Relaxed crystal structures

Sr2YCu2NbO8 (P4/mmm), relaxed in r2SCAN+U:
{"group": "P4/mmm", "cell": {"a": 3.896, "c": 11.546}, "sites": [["Sr", "2g", 0, 0, 0.2987], ["Y", "1a", 0, 0, 0], ["Cu", "2h", 0.5, 0.5, 0.1391], ["Nb", "1d", 0.5, 0.5, 0.5], ["O", "2e", 0, 0.5, 0.5], ["O", "2h", 0.5, 0.5, 0.3301], ["O", "4i", 0, 0.5, 0.1243]]}

Sr8Y3Cu8GaNb4O32 (Imm2), relaxed in r2SCAN+U:
{"group": "Imm2", "cell": {"a": 7.677, "b": 7.679, "c": 23.363}, "sites": [["Sr", "2a", 0, 0, 0], ["Sr", "2a", 0, 0, 0.1917], ["Sr", "2a", 0, 0, 0.4969], ["Sr", "2a", 0, 0, 0.6939], ["Sr", "2b", 0, 0.5, 0.1956], ["Sr", "2b", 0, 0.5, 0.4954], ["Sr", "2b", 0, 0.5, 0.6999], ["Sr", "2b", 0, 0.5, 0.992], ["Y", "2a", 0, 0, 0.3394], ["Y", "2a", 0, 0, 0.8519], ["Y", "2b", 0, 0.5, 0.3455], ["Cu", "8e", 0.2464, 0.2527, 0.7768], ["Cu", "8e", 0.2472, 0.2534, 0.9145], ["Ga", "2b", 0, 0.5, 0.8458], ["Nb", "8e", 0.2487, 0.2474, 0.5957], ["O", "4c", 0.2111, 0, 0.2722], ["O", "4c", 0.2116, 0, 0.7844], ["O", "4c", 0.2819, 0, 0.9097], ["O", "4c", 0.2994, 0, 0.3937], ["O", "4c", 0.3132, 0, 0.0938], ["O", "4c", 0.3214, 0, 0.597], ["O", "4d", 0, 0.1788, 0.5948], ["O", "4d", 0, 0.1852, 0.0972], ["O", "4d", 0, 0.2113, 0.9191], ["O", "4d", 0, 0.2125, 0.4065], ["O", "4d", 0, 0.2826, 0.2811], ["O", "4d", 0, 0.2998, 0.7978], ["O", "8e", 0.2376, 0.2457, 0.6794], ["O", "8e", 0.2452, 0.2389, 0.5119]]}

Sr8Y3Cu8RhNb4O32 (P1), relaxed in r2SCAN+U:
{"group": "P1", "cell": {"a": 7.701, "b": 12.912, "c": 7.709, "alpha": 108.16, "beta": 90.06, "gamma": 107.45}, "sites": [["Sr", "1a", 0.1494, 0.2987, 0.1494], ["Sr", "1a", 0.1579, 0.3102, 0.6576], ["Sr", "1a", 0.354, 0.7072, 0.367], ["Sr", "1a", 0.3531, 0.7069, 0.863], ["Sr", "1a", 0.6558, 0.3082, 0.6501], ["Sr", "1a", 0.6536, 0.3124, 0.1492], ["Sr", "1a", 0.8609, 0.7153, 0.8709], ["Sr", "1a", 0.8495, 0.7005, 0.3608], ["Rh", "1a", 1.0109, 0.0057, 0.9734], ["Y", "1a", 0.007, 0.0014, 0.4927], ["Y", "1a", 0.5131, 0.0076, 0.492], ["Y", "1a", 0.5134, 0.0142, 0.0055], ["Cu", "1a", 0.8272, 0.1479, 0.8161], ["Cu", "1a", 0.3269, 0.147, 0.8153], ["Cu", "1a", 0.1876, 0.8684, 0.1881], ["Cu", "1a", 0.6915, 0.8675, 0.1869], ["Cu", "1a", 0.3212, 0.1435, 0.3095], ["Cu", "1a", 0.8302, 0.1446, 0.3095], ["Cu", "1a", 0.6909, 0.8706, 0.6937], ["Cu", "1a", 0.1929, 0.8707, 0.6917], ["Nb", "1a", 0.0066, 0.5081, 0.0119], ["Nb", "1a", 0.501, 0.5088, 0.0083], ["Nb", "1a", 0.5053, 0.5084, 0.5143], ["Nb", "1a", 0.0016, 0.5075, 0.511], ["O", "1a", 0.5754, 0.5028, 0.75], ["O", "1a", -0.055, 0.516, 0.7566], ["O", "1a", 0.2552, 0.5006, -0.0697], ["O", "1a", 0.2671, 0.5231, 0.5766], ["O", "1a", 0.9177, 0.3415, 0.9002], ["O", "1a", 0.4326, 0.3416, 0.9165], ["O", "1a", 0.1119, 0.6751, 0.0907], ["O", "1a", 0.5812, 0.6757, 0.0718], ["O", "1a", 0.2866, 0.1356, 0.5559], ["O", "1a", 0.85, 0.1283, 0.5523], ["O", "1a", 0.7355, 0.9008, 0.9584], ["O", "1a", 0.1755, 0.891, 0.9515], ["O", "1a", 0.0699, 0.1331, 0.8394], ["O", "1a", 0.0546, 0.1021, 0.2449], ["O", "1a", 0.4516, 0.89, 0.1719], ["O", "1a", 0.4443, 0.8748, 0.7216], ["O", "1a", 0.0715, 0.5013, 0.2494], ["O", "1a", 0.4509, 0.5162, 0.2567], ["O", "1a", 0.7526, 0.495, 0.4316], ["O", "1a", 0.7635, 0.5164, 0.0731], ["O", "1a", 0.4035, 0.3414, 0.4124], ["O", "1a", 0.9478, 0.3412, 0.4295], ["O", "1a", 0.6132, 0.6766, 0.5968], ["O", "1a", 0.0814, 0.6758, 0.5782], ["O", "1a", 0.7927, 0.1531, 0.0676], ["O", "1a", 0.3593, 0.1438, 0.0627], ["O", "1a", 0.2215, 0.8862, 0.4494], ["O", "1a", 0.6726, 0.8788, 0.4461], ["O", "1a", 0.5724, 0.1381, 0.3405], ["O", "1a", 0.5685, 0.1302, 0.7785], ["O", "1a", 0.9553, 0.8978, 0.6969], ["O", "1a", 0.9344, 0.857, 0.2198]]}

Sr8Y3Cu8Nb4O29(BO3) (P1), relaxed in r2SCAN+U:
{"group": "P1", "cell": {"a": 7.74, "b": 12.836, "c": 7.713, "alpha": 108.52, "beta": 89.5, "gamma": 106.89}, "sites": [["Sr", "1a", 0.1494, 0.2987, 0.1494], ["Sr", "1a", 0.1494, 0.3103, 0.6429], ["Sr", "1a", 0.3208, 0.7056, 0.3477], ["Sr", "1a", 0.3165, 0.6955, 0.8414], ["Sr", "1a", 0.6354, 0.3059, 0.636], ["Sr", "1a", 0.6311, 0.3053, 0.1464], ["Sr", "1a", 0.8403, 0.7248, 0.865], ["Sr", "1a", 0.8309, 0.7021, 0.3357], ["B", "1a", 0.9519, 0.0408, 0.8767], ["Y", "1a", -0.0096, 0.0052, 0.4705], ["Y", "1a", 0.4981, 0.0055, 0.5037], ["Y", "1a", 0.4772, -0.0068, -0.0047], ["Cu", "1a", 0.8096, 0.1564, 0.8107], ["Cu", "1a", 0.3212, 0.144, 0.8168], ["Cu", "1a", 0.162, 0.8658, 0.183], ["Cu", "1a", 0.661, 0.8624, 0.1819], ["Cu", "1a", 0.3154, 0.1419, 0.3081], ["Cu", "1a", 0.8245, 0.1407, 0.3015], ["Cu", "1a", 0.6581, 0.8617, 0.6885], ["Cu", "1a", 0.1627, 0.8743, 0.6965], ["Nb", "1a", -0.022, 0.5018, -0.0076], ["Nb", "1a", 0.4769, 0.5044, -0.0034], ["Nb", "1a", 0.4873, 0.509, 0.4952], ["Nb", "1a", -0.0242, 0.5048, 0.4948], ["O", "1a", 0.4283, 0.5144, 0.755], ["O", "1a", 0.0429, 0.4909, 0.741], ["O", "1a", 0.2321, 0.4947, 0.0599], ["O", "1a", 0.2476, 0.5204, 0.4508], ["O", "1a", 0.9005, 0.3331, 0.9299], ["O", "1a", 0.4127, 0.3349, 0.8947], ["O", "1a", 0.082, 0.6681, 0.0803], ["O", "1a", 0.5597, 0.6697, 0.1088], ["O", "1a", 0.3236, 0.126, 0.5537], ["O", "1a", 0.7887, 0.1368, 0.5534], ["O", "1a", 0.6113, 0.8488, 0.9266], ["O", "1a", 0.2001, 0.8672, 0.9361], ["O", "1a", 0.0549, 0.1261, 0.8016], ["O", "1a", 0.0677, 0.1446, 0.3454], ["O", "1a", 0.4205, 0.8832, 0.2184], ["O", "1a", 0.415, 0.8763, 0.6611], ["O", "1a", -0.0761, 0.5131, 0.2533], ["O", "1a", 0.5451, 0.4923, 0.2428], ["O", "1a", 0.7334, 0.4933, 0.5611], ["O", "1a", 0.7401, 0.5091, -0.0614], ["O", "1a", 0.4047, 0.3403, 0.4263], ["O", "1a", 0.9182, 0.3362, 0.3845], ["O", "1a", 0.6039, 0.6746, 0.5745], ["O", "1a", 0.0505, 0.6731, 0.5949], ["O", "1a", 0.8458, 0.0851, 0.0093], ["O", "1a", 0.3134, 0.1441, 0.0628], ["O", "1a", 0.1398, 0.8755, 0.4479], ["O", "1a", 0.7004, 0.8894, 0.4551], ["O", "1a", 0.5716, 0.1312, 0.2766], ["O", "1a", 0.5581, 0.1227, 0.8263], ["O", "1a", 0.9349, 0.9283, 0.775], ["O", "1a", 0.9125, 0.8654, 0.1846]]}

Sr8Y3Cu8Nb4SiO32 (P1), relaxed in r2SCAN:
{"group": "P1", "cell": {"a": 7.743, "b": 12.808, "c": 7.746, "alpha": 107.79, "beta": 89.15, "gamma": 107.97}, "sites": [["Sr", "1a", 0.1494, 0.2987, 0.1494], ["Sr", "1a", 0.165, 0.3168, 0.6442], ["Sr", "1a", 0.3381, 0.7099, 0.337], ["Sr", "1a", 0.3471, 0.7016, 0.8389], ["Sr", "1a", 0.6497, 0.307, 0.6349], ["Sr", "1a", 0.6368, 0.3083, 0.143], ["Sr", "1a", 0.8655, 0.7188, 0.8525], ["Sr", "1a", 0.8459, 0.706, 0.328], ["Si", "1a", 0.8954, 0.0107, 0.8883], ["Y", "1a", -0.0053, 0.0091, 0.4627], ["Y", "1a", 0.4887, 0.008, 0.4849], ["Y", "1a", 0.4658, 0.0062, -0.0109], ["Cu", "1a", 0.8095, 0.156, 0.8025], ["Cu", "1a", 0.3076, 0.1406, 0.8112], ["Cu", "1a", 0.1762, 0.8709, 0.1684], ["Cu", "1a", 0.685, 0.8757, 0.1683], ["Cu", "1a", 0.3115, 0.145, 0.3071], ["Cu", "1a", 0.8183, 0.1416, 0.3049], ["Cu", "1a", 0.6638, 0.861, 0.6564], ["Cu", "1a", 0.1773, 0.8738, 0.6775], ["Nb", "1a", 0.0043, 0.505, -0.007], ["Nb", "1a", 0.5007, 0.509, -0.0054], ["Nb", "1a", 0.5091, 0.5116, 0.4928], ["Nb", "1a", -0.0012, 0.5086, 0.4943], ["O", "1a", 0.5494, 0.4929, 0.7268], ["O", "1a", -0.0652, 0.5138, 0.7377], ["O", "1a", 0.2468, 0.5128, -0.0803], ["O", "1a", 0.2442, 0.5098, 0.5476], ["O", "1a", 0.9114, 0.3359, 0.8872], ["O", "1a", 0.3889, 0.3409, 0.9161], ["O", "1a", 0.0703, 0.6727, 0.0812], ["O", "1a", 0.5835, 0.6761, 0.0423], ["O", "1a", 0.3234, 0.1377, 0.557], ["O", "1a", 0.7839, 0.1285, 0.5424], ["O", "1a", 0.6983, 0.9144, 0.9309], ["O", "1a", 0.2065, 0.8598, 0.9155], ["O", "1a", 0.0345, 0.107, 0.7872], ["O", "1a", 0.0692, 0.1541, 0.3484], ["O", "1a", 0.4353, 0.8817, 0.1881], ["O", "1a", 0.4268, 0.8813, 0.6531], ["O", "1a", 0.0612, 0.4994, 0.2285], ["O", "1a", 0.4451, 0.5277, 0.2458], ["O", "1a", 0.7447, 0.5103, 0.4155], ["O", "1a", 0.7397, 0.5005, 0.0445], ["O", "1a", 0.4113, 0.3439, 0.3879], ["O", "1a", 0.8957, 0.341, 0.3978], ["O", "1a", 0.5861, 0.6808, 0.5964], ["O", "1a", 0.0675, 0.6755, 0.5486], ["O", "1a", 0.8582, 0.1232, 0.0481], ["O", "1a", 0.3011, 0.1338, 0.0539], ["O", "1a", 0.1646, 0.8873, 0.432], ["O", "1a", 0.6976, 0.8752, 0.4194], ["O", "1a", 0.5601, 0.131, 0.2796], ["O", "1a", 0.5552, 0.1353, 0.8204], ["O", "1a", 0.9422, 0.8982, 0.7379], ["O", "1a", 0.9328, 0.8791, 0.1692]]}

Sr8Y3Cu8MnNb4O32 (P1), relaxed in r2SCAN+U:
{"group": "P1", "cell": {"a": 7.697, "b": 12.934, "c": 7.688, "alpha": 108.35, "beta": 90.03, "gamma": 107.36}, "sites": [["Sr", "1a", 0.1494, 0.2987, 0.1494], ["Sr", "1a", 0.1565, 0.3093, 0.6579], ["Sr", "1a", 0.3535, 0.7072, 0.3689], ["Sr", "1a", 0.3536, 0.7069, 0.865], ["Sr", "1a", 0.6548, 0.3074, 0.6491], ["Sr", "1a", 0.6552, 0.3134, 0.1487], ["Sr", "1a", 0.8587, 0.7127, 0.8738], ["Sr", "1a", 0.8486, 0.6994, 0.3639], ["Mn", "1a", 1.0059, 0.0017, 0.9651], ["Y", "1a", 0.0037, -0.0008, 0.4943], ["Y", "1a", 0.5094, 0.0067, 0.4921], ["Y", "1a", 0.5118, 0.0149, 0.0088], ["Cu", "1a", 0.8265, 0.1473, 0.817], ["Cu", "1a", 0.3252, 0.1468, 0.8164], ["Cu", "1a", 0.1846, 0.868, 0.1896], ["Cu", "1a", 0.6905, 0.8675, 0.1881], ["Cu", "1a", 0.3172, 0.1419, 0.3061], ["Cu", "1a", 0.8299, 0.1428, 0.3067], ["Cu", "1a", 0.6877, 0.8704, 0.6976], ["Cu", "1a", 0.1905, 0.8707, 0.6968], ["Nb", "1a", 0.0064, 0.5079, 0.0116], ["Nb", "1a", 0.5005, 0.5084, 0.0089], ["Nb", "1a", 0.5045, 0.5078, 0.5148], ["Nb", "1a", 0.0018, 0.5072, 0.5123], ["O", "1a", 0.5762, 0.505, 0.753], ["O", "1a", -0.0599, 0.5122, 0.7567], ["O", "1a", 0.2538, 0.5009, -0.0686], ["O", "1a", 0.2653, 0.5231, 0.5786], ["O", "1a", 0.9186, 0.3412, 0.9043], ["O", "1a", 0.4287, 0.3412, 0.9132], ["O", "1a", 0.1088, 0.6749, 0.0882], ["O", "1a", 0.5777, 0.6753, 0.0776], ["O", "1a", 0.28, 0.1329, 0.5539], ["O", "1a", 0.854, 0.1288, 0.5516], ["O", "1a", 0.7403, 0.9042, 0.9627], ["O", "1a", 0.169, 0.8987, 0.9595], ["O", "1a", 0.0661, 0.1285, 0.849], ["O", "1a", 0.0505, 0.0959, 0.2264], ["O", "1a", 0.4485, 0.8891, 0.1717], ["O", "1a", 0.441, 0.8739, 0.7263], ["O", "1a", 0.0713, 0.5048, 0.2532], ["O", "1a", 0.4476, 0.5134, 0.2574], ["O", "1a", 0.751, 0.495, 0.4334], ["O", "1a", 0.7615, 0.5158, 0.0743], ["O", "1a", 0.4009, 0.3411, 0.418], ["O", "1a", 0.9472, 0.3409, 0.4272], ["O", "1a", 0.6102, 0.6766, 0.5987], ["O", "1a", 0.0776, 0.6761, 0.5877], ["O", "1a", 0.7871, 0.1539, 0.068], ["O", "1a", 0.368, 0.1488, 0.0648], ["O", "1a", 0.2193, 0.8835, 0.4514], ["O", "1a", 0.6697, 0.8791, 0.4494], ["O", "1a", 0.5709, 0.1367, 0.3427], ["O", "1a", 0.5684, 0.132, 0.7754], ["O", "1a", 0.9534, 0.8991, 0.7025], ["O", "1a", 0.9309, 0.8541, 0.2235]]}

Sr8Y3Cu8InNb4O32 (P1), relaxed in r2SCAN:
{"group": "P1", "cell": {"a": 7.698, "b": 12.866, "c": 7.697, "alpha": 107.33, "beta": 89.96, "gamma": 107.6}, "sites": [["Sr", "1a", 0.1494, 0.2987, 0.1494], ["Sr", "1a", 0.1574, 0.3065, 0.6533], ["Sr", "1a", 0.3518, 0.7026, 0.3487], ["Sr", "1a", 0.3568, 0.6994, 0.8456], ["Sr", "1a", 0.6535, 0.3031, 0.6515], ["Sr", "1a", 0.6547, 0.3046, 0.1501], ["Sr", "1a", 0.8588, 0.708, 0.8507], ["Sr", "1a", 0.851, 0.7005, 0.347], ["In", "1a", 0.99, 0.0036, 0.9909], ["Y", "1a", 0, 0.0081, 0.4965], ["Y", "1a", 0.4946, 0.003, 0.4935], ["Y", "1a", 0.493, -0.0025, -0.0078], ["Cu", "1a", 0.8165, 0.1406, 0.8152], ["Cu", "1a", 0.3152, 0.1397, 0.8166], ["Cu", "1a", 0.1812, 0.8651, 0.1749], ["Cu", "1a", 0.6832, 0.8657, 0.176], ["Cu", "1a", 0.3151, 0.1402, 0.3142], ["Cu", "1a", 0.8171, 0.1409, 0.3164], ["Cu", "1a", 0.6822, 0.8653, 0.676], ["Cu", "1a", 0.1817, 0.8648, 0.6768], ["Nb", "1a", 0.0077, 0.5033, 0.0024], ["Nb", "1a", 0.5051, 0.5029, 0.0054], ["Nb", "1a", 0.5083, 0.5024, 0.4994], ["Nb", "1a", 0.0041, 0.5031, 0.5035], ["O", "1a", 0.5598, 0.4937, 0.7407], ["O", "1a", -0.0638, 0.5088, 0.7487], ["O", "1a", 0.2522, 0.5076, -0.0685], ["O", "1a", 0.2488, 0.5014, 0.5619], ["O", "1a", 0.9125, 0.3356, 0.9054], ["O", "1a", 0.4095, 0.335, 0.9226], ["O", "1a", 0.0718, 0.6701, 0.0899], ["O", "1a", 0.5949, 0.6703, 0.0692], ["O", "1a", 0.3389, 0.1339, 0.5622], ["O", "1a", 0.7847, 0.1264, 0.5585], ["O", "1a", 0.6592, 0.8735, 0.93], ["O", "1a", 0.2125, 0.8595, 0.9232], ["O", "1a", 0.0634, 0.1351, 0.7862], ["O", "1a", 0.0673, 0.1428, 0.3472], ["O", "1a", 0.4359, 0.8728, 0.2071], ["O", "1a", 0.4377, 0.8766, 0.6553], ["O", "1a", 0.0669, 0.4968, 0.2424], ["O", "1a", 0.4349, 0.5109, 0.2495], ["O", "1a", 0.7505, 0.5048, 0.4273], ["O", "1a", 0.7472, 0.4985, 0.0634], ["O", "1a", 0.4171, 0.3353, 0.3943], ["O", "1a", 0.9048, 0.3357, 0.4127], ["O", "1a", 0.585, 0.6703, 0.5842], ["O", "1a", 0.0813, 0.6699, 0.5641], ["O", "1a", 0.8355, 0.1217, 0.0564], ["O", "1a", 0.2706, 0.11, 0.0505], ["O", "1a", 0.1629, 0.8823, 0.4343], ["O", "1a", 0.7156, 0.874, 0.4301], ["O", "1a", 0.5577, 0.1245, 0.2812], ["O", "1a", 0.5599, 0.1288, 0.8367], ["O", "1a", 0.9433, 0.8869, 0.7174], ["O", "1a", 0.9465, 0.8931, 0.1585]]}

Sr8PbY3Cu8Nb4O32 (Immm), relaxed in r2SCAN:
{"group": "Immm", "cell": {"a": 7.698, "b": 7.702, "c": 23.397}, "sites": [["Sr", "4i", 0, 0, 0.1489], ["Sr", "4i", 0, 0, 0.3496], ["Sr", "4j", 0.5, 0, 0.1512], ["Sr", "4j", 0.5, 0, 0.3498], ["Pb", "2a", 0, 0, 0], ["Y", "2b", 0, 0.5, 0.5], ["Y", "2c", 0.5, 0.5, 0], ["Y", "2d", 0.5, 0, 0.5], ["Cu", "16o", 0.2488, 0.249, 0.4292], ["Nb", "8k", 0.25, 0.25, 0.25], ["O", "8l", 0, 0.246, 0.4389], ["O", "8l", 0, 0.2652, 0.0683], ["O", "8l", 0, 0.3173, 0.2486], ["O", "8m", 0.1827, 0, 0.2464], ["O", "8m", 0.2475, 0, 0.439], ["O", "8m", 0.2672, 0, 0.0687], ["O", "16o", 0.2434, 0.2417, 0.3334]]}

Sr8Y3Cu8GaNb4O32 (Imm2), relaxed in r2SCAN:
{"group": "Imm2", "cell": {"a": 7.663, "b": 7.665, "c": 23.363}, "sites": [["Sr", "2a", 0, 0, 0], ["Sr", "2a", 0, 0, 0.192], ["Sr", "2a", 0, 0, 0.4971], ["Sr", "2a", 0, 0, 0.694], ["Sr", "2b", 0, 0.5, 0.1956], ["Sr", "2b", 0, 0.5, 0.4957], ["Sr", "2b", 0, 0.5, 0.6999], ["Sr", "2b", 0, 0.5, 0.9923], ["Y", "2a", 0, 0, 0.3398], ["Y", "2a", 0, 0, 0.8518], ["Y", "2b", 0, 0.5, 0.3457], ["Cu", "8e", 0.2471, 0.2528, 0.778], ["Cu", "8e", 0.2471, 0.2528, 0.9136], ["Ga", "2b", 0, 0.5, 0.846], ["Nb", "8e", 0.2487, 0.2476, 0.5959], ["O", "4c", 0.2121, 0, 0.2728], ["O", "4c", 0.213, 0, 0.7845], ["O", "4c", 0.2811, 0, 0.9102], ["O", "4c", 0.2992, 0, 0.3942], ["O", "4c", 0.3142, 0, 0.0941], ["O", "4c", 0.322, 0, 0.5971], ["O", "4d", 0, 0.1782, 0.5949], ["O", "4d", 0, 0.1842, 0.0973], ["O", "4d", 0, 0.2123, 0.9189], ["O", "4d", 0, 0.2139, 0.4067], ["O", "4d", 0, 0.2817, 0.2809], ["O", "4d", 0, 0.2996, 0.7975], ["O", "8e", 0.2379, 0.2459, 0.6796], ["O", "8e", 0.2456, 0.2393, 0.512]]}

Sr8Y3Cu8ScNb4O32 (P1), relaxed in r2SCAN+U:
{"group": "P1", "cell": {"a": 7.708, "b": 12.863, "c": 7.698, "alpha": 107.17, "beta": 89.92, "gamma": 107.89}, "sites": [["Sr", "1a", 0.1494, 0.2987, 0.1494], ["Sr", "1a", 0.1595, 0.3061, 0.6534], ["Sr", "1a", 0.3547, 0.7039, 0.3449], ["Sr", "1a", 0.3626, 0.6998, 0.8415], ["Sr", "1a", 0.6547, 0.3023, 0.6498], ["Sr", "1a", 0.6566, 0.3045, 0.1483], ["Sr", "1a", 0.8642, 0.7086, 0.847], ["Sr", "1a", 0.8529, 0.7001, 0.3438], ["Sc", "1a", 0.9822, 0.0041, 0.9802], ["Y", "1a", 0.0001, 0.0081, 0.4912], ["Y", "1a", 0.4914, 0.0036, 0.488], ["Y", "1a", 0.4914, -0.0024, -0.0112], ["Cu", "1a", 0.8159, 0.1418, 0.8141], ["Cu", "1a", 0.3132, 0.14, 0.8173], ["Cu", "1a", 0.1805, 0.8639, 0.1684], ["Cu", "1a", 0.6878, 0.8656, 0.1701], ["Cu", "1a", 0.3134, 0.1413, 0.3099], ["Cu", "1a", 0.8174, 0.1424, 0.314], ["Cu", "1a", 0.6848, 0.864, 0.6704], ["Cu", "1a", 0.182, 0.8631, 0.6719], ["Nb", "1a", 0.0101, 0.5033, -0.0007], ["Nb", "1a", 0.5071, 0.5028, 0.0024], ["Nb", "1a", 0.5104, 0.502, 0.4961], ["Nb", "1a", 0.006, 0.503, 0.501], ["O", "1a", 0.5559, 0.4879, 0.7346], ["O", "1a", -0.0604, 0.5117, 0.747], ["O", "1a", 0.2549, 0.5102, -0.0698], ["O", "1a", 0.2489, 0.499, 0.5564], ["O", "1a", 0.9165, 0.3355, 0.8976], ["O", "1a", 0.4034, 0.3349, 0.9255], ["O", "1a", 0.0714, 0.6697, 0.0907], ["O", "1a", 0.6008, 0.6699, 0.0583], ["O", "1a", 0.338, 0.1347, 0.5606], ["O", "1a", 0.7821, 0.1229, 0.5546], ["O", "1a", 0.6684, 0.8814, 0.9284], ["O", "1a", 0.2161, 0.8554, 0.9163], ["O", "1a", 0.0579, 0.1282, 0.7847], ["O", "1a", 0.0674, 0.1456, 0.3482], ["O", "1a", 0.4388, 0.8733, 0.2034], ["O", "1a", 0.4412, 0.8784, 0.6503], ["O", "1a", 0.0652, 0.4932, 0.2374], ["O", "1a", 0.4409, 0.516, 0.2488], ["O", "1a", 0.7528, 0.5065, 0.4257], ["O", "1a", 0.7467, 0.4954, 0.0567], ["O", "1a", 0.4193, 0.3353, 0.3852], ["O", "1a", 0.9009, 0.3358, 0.4141], ["O", "1a", 0.5862, 0.67, 0.5875], ["O", "1a", 0.0862, 0.6695, 0.5561], ["O", "1a", 0.8403, 0.1234, 0.055], ["O", "1a", 0.26, 0.1032, 0.0454], ["O", "1a", 0.1634, 0.8841, 0.4302], ["O", "1a", 0.7201, 0.87, 0.4226], ["O", "1a", 0.5556, 0.1233, 0.2767], ["O", "1a", 0.5593, 0.1311, 0.8377], ["O", "1a", 0.9455, 0.8864, 0.7188], ["O", "1a", 0.952, 0.8985, 0.1486]]}

Sr8Y3BiCu8Nb4O32 (P1), relaxed in r2SCAN+U:
{"group": "P1", "cell": {"a": 7.735, "b": 12.866, "c": 7.736, "alpha": 107.51, "beta": 89.95, "gamma": 107.49}, "sites": [["Sr", "1a", 0.1494, 0.2987, 0.1494], ["Sr", "1a", 0.1501, 0.2981, 0.6466], ["Sr", "1a", 0.3492, 0.6993, 0.3484], ["Sr", "1a", 0.3513, 0.6994, 0.8477], ["Sr", "1a", 0.6492, 0.299, 0.6477], ["Sr", "1a", 0.651, 0.3, 0.1478], ["Sr", "1a", 0.8512, 0.6996, 0.8504], ["Sr", "1a", 0.8509, 0.6988, 0.3476], ["Bi", "1a", 0.9954, -0.0008, 0.9935], ["Y", "1a", -0.0042, -0.0012, 0.4934], ["Y", "1a", 0.496, -0.0009, 0.494], ["Y", "1a", 0.4957, -0.0008, -0.0063], ["Cu", "1a", 0.8159, 0.1405, 0.8144], ["Cu", "1a", 0.319, 0.1405, 0.8143], ["Cu", "1a", 0.1777, 0.8582, 0.1753], ["Cu", "1a", 0.675, 0.858, 0.1756], ["Cu", "1a", 0.3188, 0.1403, 0.3166], ["Cu", "1a", 0.816, 0.1403, 0.3165], ["Cu", "1a", 0.6752, 0.8579, 0.6723], ["Cu", "1a", 0.1774, 0.858, 0.6728], ["Nb", "1a", 0.0065, 0.4988, -0.0001], ["Nb", "1a", 0.5021, 0.4991, 0.0042], ["Nb", "1a", 0.5065, 0.4995, 0.5006], ["Nb", "1a", 0.0024, 0.4992, 0.5045], ["O", "1a", 0.5665, 0.5048, 0.7458], ["O", "1a", -0.0715, 0.4991, 0.7433], ["O", "1a", 0.2437, 0.4956, -0.0753], ["O", "1a", 0.2458, 0.5003, 0.5621], ["O", "1a", 0.9028, 0.3322, 0.9088], ["O", "1a", 0.4162, 0.3324, 0.8993], ["O", "1a", 0.0798, 0.6661, 0.0735], ["O", "1a", 0.5702, 0.6662, 0.0785], ["O", "1a", 0.2956, 0.1207, 0.5555], ["O", "1a", 0.8211, 0.1238, 0.557], ["O", "1a", 0.6861, 0.8683, 0.9289], ["O", "1a", 0.1787, 0.8704, 0.93], ["O", "1a", 0.0623, 0.1305, 0.8172], ["O", "1a", 0.0609, 0.1277, 0.3031], ["O", "1a", 0.436, 0.8777, 0.1737], ["O", "1a", 0.4348, 0.8753, 0.6926], ["O", "1a", 0.0637, 0.4991, 0.243], ["O", "1a", 0.4265, 0.4938, 0.2406], ["O", "1a", 0.745, 0.4982, 0.4264], ["O", "1a", 0.747, 0.5028, 0.063], ["O", "1a", 0.4078, 0.3323, 0.4149], ["O", "1a", 0.9113, 0.3322, 0.4055], ["O", "1a", 0.5743, 0.6662, 0.5675], ["O", "1a", 0.0758, 0.6662, 0.5727], ["O", "1a", 0.7924, 0.1263, 0.0582], ["O", "1a", 0.3312, 0.13, 0.0601], ["O", "1a", 0.1966, 0.8738, 0.4317], ["O", "1a", 0.6733, 0.8765, 0.433], ["O", "1a", 0.5597, 0.1252, 0.3222], ["O", "1a", 0.5582, 0.1223, 0.7924], ["O", "1a", 0.933, 0.8719, 0.6645], ["O", "1a", 0.9316, 0.8691, 0.1965]]}
